Relaxed structures from a DFT study of Al on Ga's site at the extrinsic stacking fault on (111) in GaAs (F-43m)

They can include metastable forms, forms that only their symmetry keeps from distorting, and reference structures, such as a clean host or a free molecule. Many lattices were held, and may come from another functional. Learned potentials proposed many of the starting structures, and made any amorphous part.

A periodic cell with the fault and a point defect at one site (1 Al, 84 As and 83 Ga atoms), relaxed in r2SCAN:
168
Lattice="12.0318 -6.9465 0 0 13.8931 0 0 0 22.9622" pbc="T T T"
As 6.017 -3.474 2.435
As 10.028 -3.474 2.435
As 0 -0.001 2.432
As 4.011 -0.001 2.436
As 8.023 -0.002 2.436
As 2.007 3.472 2.437
As 6.017 3.472 2.435
As 10.028 3.473 2.435
As 0.002 6.945 2.435
As 4.013 6.946 2.436
As 8.022 6.946 2.436
As 2.006 10.42 2.436
Ga 8.022 -4.631 3.254
Ga 2.005 -1.157 3.257
Ga 6.017 -1.158 3.254
Ga 10.028 -1.159 3.254
Ga 0.002 2.314 3.256
Ga 4.012 2.315 3.254
Ga 8.023 2.314 3.254
Ga 2.008 5.788 3.254
Ga 6.018 5.788 3.254
Ga 10.028 5.788 3.256
Ga 0.001 9.261 3.254
Ga 4.011 9.262 3.254
As 8.022 -4.632 5.71
As 2.007 -1.159 5.712
As 6.017 -1.159 5.71
As 10.028 -1.159 5.71
As 0.001 2.316 5.71
As 4.012 2.315 5.71
As 8.022 2.314 5.709
As 2.007 5.788 5.71
As 6.017 5.788 5.71
As 10.027 5.788 5.711
As 0.001 9.261 5.71
As 4.012 9.262 5.71
Ga 10.028 -5.789 6.534
Ga 4.012 -2.316 6.535
Ga 8.023 -2.316 6.534
Ga 2.007 1.158 6.534
Ga 6.017 1.157 6.534
Ga 10.028 1.157 6.534
Ga 0.002 4.631 6.535
Ga 4.012 4.63 6.535
Ga 8.022 4.63 6.535
Ga 2.007 8.104 6.534
Ga 6.017 8.103 6.534
Ga 0.001 11.576 6.534
As 10.027 -5.789 9.004
As 4.011 -2.316 9.005
As 8.022 -2.316 9.004
As 2.006 1.157 9.004
As 6.017 1.157 9.004
As 10.027 1.157 9.004
As 0.001 4.631 9.004
As 4.012 4.63 9.004
As 8.022 4.63 9.004
As 2.006 8.103 9.004
As 6.017 8.104 9.004
As 0 11.577 9.004
Ga 8.022 -4.632 9.825
Ga 2.006 -1.158 9.824
Ga 6.016 -1.158 9.824
Ga 10.027 -1.159 9.824
Ga 0 2.315 9.824
Ga 4.011 2.314 9.824
Ga 8.022 2.314 9.824
Ga 2.006 5.788 9.824
Ga 6.016 5.788 9.824
Ga 10.027 5.788 9.824
Ga 0.001 9.261 9.824
Ga 4.011 9.261 9.824
As 8.021 -4.631 12.278
As 2.005 -1.158 12.277
As 6.016 -1.157 12.278
As 10.027 -1.158 12.278
As 0 2.315 12.278
As 4.011 2.315 12.277
As 8.022 2.316 12.277
As 2.006 5.789 12.277
As 6.016 5.789 12.278
As 10.027 5.789 12.277
As 0 9.262 12.277
As 4.011 9.262 12.278
Ga 6.016 -3.473 13.101
Ga 10.026 -3.473 13.102
Ga 0 0 13.101
Ga 4.01 0 13.101
Ga 8.021 0 13.101
Ga 2.005 3.473 13.101
Ga 6.016 3.473 13.101
Ga 10.027 3.473 13.101
Ga 0 6.946 13.101
Ga 4.011 6.946 13.101
Ga 8.021 6.946 13.102
Ga 2.005 10.42 13.101
As 6.015 -3.473 15.57
As 10.027 -3.473 15.572
As 0 0 15.571
As 4.011 0 15.571
As 8.021 0 15.571
As 2.006 3.474 15.571
As 6.016 3.474 15.571
As 10.027 3.474 15.571
As 0 6.947 15.571
As 4.011 6.947 15.571
As 8.021 6.947 15.572
As 2.005 10.42 15.571
Ga 8.021 -4.63 16.391
Ga 2.005 -1.157 16.392
Ga 6.016 -1.157 16.392
Ga 10.027 -1.157 16.392
Ga 0.001 2.316 16.392
Ga 4.011 2.316 16.392
Ga 8.022 2.316 16.392
Ga 2.006 5.789 16.392
Ga 6.016 5.789 16.392
Ga 10.027 5.789 16.393
Ga 0.001 9.262 16.391
Ga 4.011 9.263 16.392
As 8.02 -4.629 18.846
As 2.005 -1.157 18.848
As 6.016 -1.158 18.847
As 10.027 -1.157 18.847
As -0.001 2.316 18.848
As 4.012 2.316 18.847
As 8.021 2.316 18.847
As 2.006 5.789 18.847
As 6.016 5.789 18.847
As 10.026 5.79 18.848
As 0 9.262 18.847
As 4.011 9.262 18.847
Ga 10.024 -5.786 19.666
Ga 4.01 -2.315 19.665
Ga 8.022 -2.314 19.666
Ga 2.008 1.16 19.665
Ga 6.016 1.158 19.665
Ga 10.026 1.159 19.665
Ga 0 4.632 19.666
Ga 4.011 4.632 19.665
Ga 8.022 4.631 19.665
Ga 2.006 8.105 19.665
Ga 6.016 8.105 19.666
Ga 0 11.576 19.665
As 10.029 -5.791 22.123
As 4.011 -2.315 22.122
As 8.022 -2.314 22.123
As 2.004 1.157 22.122
As 6.017 1.158 22.122
As 10.027 1.157 22.122
As 0 4.631 22.122
As 4.011 4.631 22.122
As 8.022 4.631 22.122
As 2.007 8.104 22.122
As 6.016 8.104 22.123
As 0.002 11.58 22.123
Ga 6.016 -3.473 22.941
Ga 10.026 -3.473 22.94
Al 0.001 0 22.941
Ga 4.013 0.001 22.941
Ga 8.022 0.001 22.942
Ga 2.007 3.474 22.942
Ga 6.017 3.474 22.941
Ga 10.028 3.472 22.94
Ga 0.002 6.947 22.941
Ga 4.011 6.946 22.942
Ga 8.021 6.948 22.941
Ga 2.006 10.418 22.941
